Relaxed point defects in Zn5In4Ga4S17 (I-4)

Each is one defect in a periodic cell, named by the atoms that it adds and removes. Nearby atoms may have rearranged, and its site needn't be the most stable one. Unless it was free, the lattice is the bulk crystal's, which may come from another functional.

Sb in place of one S atom (Ga8In8S33SbZn10, charge -1), loosely relaxed in r2SCAN+rVV10:
60
Lattice="0 0 10.6254 7.8763 -7.8763 2.6563 7.8763 7.8763 2.6563" pbc="T T T"
Ga 1.924 -0.52 1.393
S 2.27 1.362 2.629
S 7.873 -7.853 2.668
S 7.09 4.381 2.691
S 5.122 -3.402 2.792
Sb 5.574 0.616 3.148
Zn 10.738 -4.639 3.863
Zn 5.11 4.692 3.896
Zn 3.279 -2.845 4.031
Zn 7.886 -0.007 4.008
S 11.219 -2.777 5.15
S 7.405 -2.002 5.198
S 8.485 1.954 5.198
S 4.583 2.883 5.242
S 6.515 -5.522 5.299
S 3.537 -0.856 5.336
S 12.19 0.76 5.273
S 9.244 5.553 5.307
Ga 8.352 -5.972 6.54
Ga 7.4 5.99 6.544
In 9.339 -2.381 6.64
In 6.525 2.367 6.614
In 5.551 -1.437 6.714
Ga 13.867 0.521 6.738
In 10.285 1.414 6.748
Ga 1.86 -0.527 6.777
S 7.875 -7.874 7.966
S 8.7 -4.344 8.048
S 13.446 -1.313 7.995
S 2.324 1.324 8.009
S 7.082 4.349 8.032
S 5.947 0.529 8.148
S 5.099 -3.331 8.176
S 9.868 -0.535 8.179
S 10.653 3.347 8.171
Zn 5.04 4.713 9.179
Zn 10.682 -4.654 9.301
Zn 7.893 -0.021 9.313
Zn 3.165 -2.872 9.362
Zn 12.531 2.825 9.385
S 11.166 -2.711 10.431
S 7.37 -2.023 10.367
S 8.431 1.963 10.394
S 4.576 2.835 10.37
S 3.527 -0.884 10.512
S 6.532 -5.541 10.618
S 12.201 0.816 10.58
S 9.159 5.513 10.604
Ga 8.367 -5.985 11.871
In 9.26 -2.342 11.891
In 6.464 2.339 11.89
Ga 7.348 6.025 11.863
In 5.565 -1.419 11.985
Ga 13.869 0.517 12.044
In 10.195 1.372 11.991
S 8.693 -4.313 13.328
S 13.403 -1.308 13.286
S 9.851 -0.556 13.477
S 10.602 3.268 13.452
Zn 12.492 2.768 14.668

Sb in place of one S atom (Ga8In8S33SbZn10, charge +1), loosely relaxed in r2SCAN+rVV10:
60
Lattice="0 0 10.6254 7.8763 -7.8763 2.6563 7.8763 7.8763 2.6563" pbc="T T T"
Ga 1.886 -0.521 1.413
S 2.385 1.334 2.629
S 7.096 4.399 2.661
S 5.123 -3.42 2.801
Sb 6.398 0.407 2.868
Zn 10.678 -4.615 3.894
Zn 5.091 4.702 3.857
Zn 3.282 -2.817 4.037
Zn 8.089 -0.077 4.843
S 11.177 -2.72 5.117
S 4.607 2.793 5.098
S 6.58 -5.56 5.326
S 7.41 -2.127 5.342
S 3.623 -0.81 5.258
S 0.011 -0.006 5.314
S 12.173 0.768 5.304
S 8.542 2.042 5.329
S 9.237 5.543 5.319
Ga 8.438 -6.03 6.547
Ga 7.381 6 6.543
In 6.458 2.42 6.64
Ga 1.92 -0.498 6.713
Ga 13.883 0.505 6.738
In 9.414 -2.463 6.769
In 5.487 -1.475 6.788
In 10.372 1.458 6.882
S 13.429 -1.33 7.982
S 2.359 1.314 8.01
S 7.03 4.378 8.046
S 8.736 -4.425 8.089
S 5.907 0.543 8.134
S 5.08 -3.375 8.227
S 9.863 -0.532 8.226
S 10.728 3.409 8.233
Zn 5.009 4.735 9.223
Zn 10.764 -4.702 9.263
Zn 7.856 0.005 9.279
Zn 3.135 -2.87 9.361
Zn 12.598 2.789 9.409
S 7.286 -2.051 10.224
S 8.405 2.062 10.232
S 11.153 -2.72 10.441
S 4.501 2.823 10.384
S 3.499 -0.854 10.52
S 6.53 -5.543 10.617
S 12.157 0.772 10.597
S 9.183 5.557 10.571
In 6.489 2.538 11.726
In 9.14 -2.442 11.763
In 5.457 -1.605 11.838
Ga 7.367 6.065 11.835
Ga 8.384 -5.984 11.85
In 10.153 1.529 11.87
Ga 13.859 0.522 12.046
S 8.94 -0.315 13.199
S 7.885 -7.845 13.282
S 8.654 -4.3 13.324
S 13.377 -1.285 13.308
S 10.577 3.274 13.482
Zn 12.492 2.739 14.669

Sb in place of one S atom (Ga8In8S33SbZn10, charge +3), loosely relaxed in r2SCAN+rVV10:
60
Lattice="0 0 10.6254 7.8763 -7.8763 2.6563 7.8763 7.8763 2.6563" pbc="T T T"
Ga 1.786 -0.624 1.325
S 2.146 1.249 2.512
S 7.197 4.376 2.658
S 5.197 -3.281 2.885
S 5.975 0.666 2.944
Zn 5.298 5.2 3.573
Zn 10.659 -4.75 3.819
Zn 3.216 -2.932 3.917
Zn 8.059 0.03 4.154
Sb 4.356 1.651 4.603
S 7.4 -1.924 5.171
S 8.51 2.021 5.162
S 6.502 -5.474 5.284
S 11.219 -3.061 5.306
S 12.183 0.84 5.278
S 9.203 5.477 5.289
S 3.702 -0.706 5.353
Ga 8.298 -6.023 6.511
In 6.468 2.212 6.524
Ga 7.382 5.942 6.549
In 9.339 -2.304 6.651
Ga 1.854 -0.421 6.739
Ga 13.851 0.584 6.733
In 10.278 1.48 6.779
In 5.694 -1.451 6.886
S 6.96 4.236 7.927
S 8.594 -4.32 7.96
S 13.419 -1.273 8.007
S 7.878 7.864 7.957
S 2.343 1.354 8.056
S 5.172 -3.368 8.222
S 9.877 -0.494 8.207
S 10.634 3.432 8.204
S 5.966 0.534 8.271
Zn 5.014 4.634 9.174
Zn 3.25 -2.833 9.352
Zn 7.936 0.052 9.368
Zn 12.526 2.838 9.393
Zn 10.165 -4.553 9.554
S 11.142 -2.737 10.4
S 4.546 2.733 10.41
S 3.52 -0.788 10.54
S 8.477 1.991 10.514
S 9.275 5.562 10.518
S 6.546 -5.529 10.611
S 7.324 -1.845 10.563
S 12.187 0.817 10.584
Ga 7.418 6.023 11.725
In 6.486 2.492 11.812
Ga 8.323 -5.977 11.92
In 9.278 -2.3 11.977
In 5.394 -1.407 12.008
Ga 13.839 0.515 12.06
In 10.292 1.437 12.097
S 13.403 -1.371 13.256
S 8.66 -4.286 13.359
S 9.923 -0.537 13.546
S 10.659 3.378 13.51
Zn 12.561 2.854 14.698
S 15.701 -0.025 15.885

Sb in place of one S atom (Ga8In8S33SbZn10, atomic moments summing to 0.5 μB), loosely relaxed in r2SCAN+rVV10:
60
Lattice="0 0 10.6254 7.8763 -7.8763 2.6563 7.8763 7.8763 2.6563" pbc="T T T"
Ga 1.879 -0.53 1.373
S 2.324 1.329 2.617
S 7.097 4.402 2.693
S 5.107 -3.42 2.826
Sb 5.741 0.615 3.174
Zn 10.699 -4.646 3.858
Zn 5.103 4.711 3.878
Zn 3.248 -2.868 4.043
Zn 8.034 -0.042 4.25
S 11.203 -2.782 5.137
S 7.403 -2.038 5.217
S 8.512 1.993 5.226
S 4.602 2.825 5.16
S 6.548 -5.539 5.305
S 3.563 -0.86 5.292
S 0.005 -0.002 5.305
S 12.183 0.769 5.285
S 9.228 5.546 5.305
Ga 8.392 -6.002 6.539
Ga 7.383 5.99 6.54
In 6.519 2.376 6.622
In 9.355 -2.398 6.665
In 5.539 -1.446 6.725
Ga 1.878 -0.514 6.746
Ga 13.872 0.513 6.735
In 10.304 1.411 6.798
S 8.706 -4.365 8.044
S 13.425 -1.318 7.993
S 2.334 1.326 7.992
S 7.056 4.352 8.032
S 5.917 0.537 8.138
S 5.128 -3.335 8.187
S 9.815 -0.538 8.211
S 10.646 3.346 8.213
Zn 5.017 4.722 9.176
Zn 10.696 -4.675 9.263
Zn 3.175 -2.867 9.33
Zn 7.844 -0.003 9.337
Zn 12.553 2.831 9.388
S 11.145 -2.731 10.41
S 8.381 1.971 10.433
S 4.529 2.829 10.356
S 7.284 -1.952 10.461
S 3.5 -0.866 10.501
S 6.529 -5.533 10.608
S 12.186 0.818 10.566
S 9.169 5.528 10.576
Ga 7.349 6.028 11.831
Ga 8.37 -5.974 11.851
In 9.238 -2.358 11.885
In 6.409 2.452 11.867
In 5.411 -1.446 12.027
Ga 13.854 0.53 12.032
In 10.199 1.407 11.988
S 7.865 -7.853 13.265
S 8.669 -4.312 13.328
S 13.393 -1.301 13.273
S 9.807 -0.537 13.46
S 10.607 3.299 13.45
Zn 12.492 2.767 14.661

Sb in place of one S atom (Ga8In8S33SbZn10, charge +2, atomic moments summing to 0.6 μB), loosely relaxed in r2SCAN+rVV10:
60
Lattice="0 0 10.6254 7.8763 -7.8763 2.6563 7.8763 7.8763 2.6563" pbc="T T T"
Ga 1.845 -0.613 1.373
S 2.158 1.285 2.596
S 7.277 4.337 2.622
S 5.996 0.546 2.826
S 5.176 -3.285 2.862
Zn 5.501 5.124 3.718
Zn 10.673 -4.786 3.815
Zn 3.269 -2.792 4.032
Zn 7.975 -0.012 3.995
Sb 4.025 2.276 4.779
S 8.496 1.976 5.048
S 7.471 -1.964 5.161
S 6.484 -5.458 5.27
S 3.637 -0.707 5.291
S 15.717 -0.032 5.309
S 12.179 0.796 5.273
S 9.23 5.497 5.325
S 11.338 -3.504 5.817
In 6.468 2.446 6.359
Ga 8.249 -5.97 6.56
Ga 7.439 6.024 6.602
In 5.618 -1.391 6.733
Ga 13.854 0.586 6.735
In 10.238 1.492 6.706
In 9.265 -2.352 6.793
Ga 1.919 -0.469 6.762
S 7.892 -7.852 8.011
S 5.98 0.65 8.049
S 7.036 4.294 7.957
S 8.407 -4.313 8.085
S 13.456 -1.245 8.053
S 2.306 1.299 8.123
S 5.127 -3.281 8.157
S 9.89 -0.461 8.192
S 10.624 3.406 8.16
Zn 5.039 4.648 9.144
Zn 7.886 0.101 9.274
Zn 10.289 -4.738 9.39
Zn 3.229 -2.809 9.35
Zn 12.499 2.873 9.382
S 11.172 -2.847 10.332
S 7.341 -1.872 10.404
S 8.483 1.996 10.467
S 4.586 2.791 10.451
S 9.256 5.53 10.526
S 3.548 -0.794 10.562
S 12.216 0.84 10.581
S 6.528 -5.534 10.667
Ga 7.425 6.016 11.737
In 9.297 -2.324 11.829
Ga 8.328 -5.983 11.95
In 6.514 2.368 11.86
In 5.5 -1.413 11.978
Ga 13.842 0.527 12.086
In 10.282 1.411 12.058
S 8.7 -4.246 13.347
S 13.405 -1.366 13.273
S 9.915 -0.598 13.474
S 10.67 3.353 13.469
Zn 12.527 2.843 14.723
